Relaxed point defects in Hf3N (R-3c)

Each is one defect in a periodic cell, named by the atoms that it adds and removes. Nearby atoms may have rearranged, and its site needn't be the most stable one. Unless it was free, the lattice is the bulk crystal's, which may come from another functional.

Mn in place of one Hf atom (Hf35MnN12, net moment 1.8 μB), relaxed in r2SCAN:
48
Lattice="2.7805 8.0267 -5.1782 8.3416 1.6053 5.1782 8.3416 -1.6053 -5.1782" pbc="T T T"
Hf 10.278 1.621 -6.472
Hf 7.375 3.278 -6.458
Hf 10.155 4.8 -6.487
Hf 7.474 6.421 -6.473
Mn 13.108 6.419 -6.472
N 5.553 3.221 -5.164
N 11.14 3.26 -5.195
N 13.904 7.955 -5.213
N 19.445 8.019 -5.174
Hf 9.205 -0.001 -3.913
Hf 6.522 1.66 -3.868
Hf 12.102 1.683 -3.9
Hf 14.881 3.143 -3.877
Hf 3.742 3.159 -3.866
Hf 9.309 3.15 -3.89
Hf 6.414 4.816 -3.86
Hf 11.977 4.829 -3.864
Hf 9.276 6.471 -3.875
Hf 14.839 6.455 -3.884
Hf 12.084 7.926 -3.932
Hf 6.497 7.991 -3.882
Hf 17.618 7.976 -3.892
Hf 3.741 6.526 -3.836
N 8.365 1.562 -2.582
N 13.905 1.604 -2.584
N 11.105 6.432 -2.591
N 16.673 6.419 -2.589
N 5.561 6.493 -2.554
Hf 7.378 0.015 -1.284
Hf 1.82 0.055 -1.283
Hf 12.928 0.056 -1.315
Hf 4.603 1.543 -1.303
Hf 10.182 1.509 -1.31
Hf 15.719 1.555 -1.288
Hf 7.492 3.194 -1.296
Hf 13.036 3.212 -1.293
Hf 4.623 4.909 -1.283
Hf 10.164 4.863 -1.301
Hf 7.372 6.363 -1.277
Hf 12.94 6.37 -1.301
Hf 10.266 8.027 -1.295
N 5.553 0 0
N 8.351 4.815 -0.006
Hf 6.425 1.599 1.291
Hf 11.967 1.602 1.28
Hf 9.305 3.257 1.276
Hf 9.205 6.422 1.299
N 11.112 3.199 2.585

Mn in place of one N atom (Hf36MnN11), relaxed in r2SCAN:
48
Lattice="2.7805 8.0267 -5.1782 8.3416 1.6053 5.1782 8.3416 -1.6053 -5.1782" pbc="T T T"
N 8.351 4.8 -7.762
Hf 10.298 1.597 -6.469
Hf 7.503 6.422 -6.451
Hf 10.164 4.757 -6.448
Hf 13.056 6.405 -6.445
N 5.561 3.211 -5.178
N 11.142 3.233 -5.184
N 8.37 8.02 -5.17
Hf 6.553 1.661 -3.91
Hf 12.088 1.691 -3.884
Hf 3.771 3.127 -3.877
Hf 9.312 3.162 -3.898
Hf 14.844 3.176 -3.899
Hf 6.436 4.801 -3.893
Hf 11.987 4.817 -3.863
Hf 9.301 6.462 -3.895
Hf 14.842 6.498 -3.879
Hf 6.534 7.934 -3.887
Hf 12.066 7.955 -3.905
Hf 9.402 0.096 -3.801
Hf 3.732 6.264 -3.789
Hf 17.463 8.077 -3.805
N 8.331 1.605 -2.592
N 13.891 1.598 -2.595
N 5.573 6.429 -2.584
N 11.133 6.422 -2.586
Hf 2.001 -0.051 -1.373
Hf 15.731 1.762 -1.389
Hf 10.062 7.931 -1.377
Hf 7.398 0.072 -1.273
Hf 12.93 0.093 -1.291
Hf 4.621 1.529 -1.299
Hf 10.162 1.565 -1.283
Hf 7.477 3.21 -1.315
Hf 13.027 3.225 -1.285
Hf 4.62 4.851 -1.279
Hf 10.152 4.865 -1.281
Hf 15.693 4.9 -1.301
Hf 7.375 6.336 -1.295
Hf 12.911 6.366 -1.268
Mn 0 0 0
N 11.094 0.007 -0.008
N 8.322 4.794 0.005
Hf 6.407 1.622 1.267
Hf 11.961 1.605 1.273
Hf 9.3 3.269 1.27
Hf 9.165 6.43 1.29
N 11.113 3.227 2.583
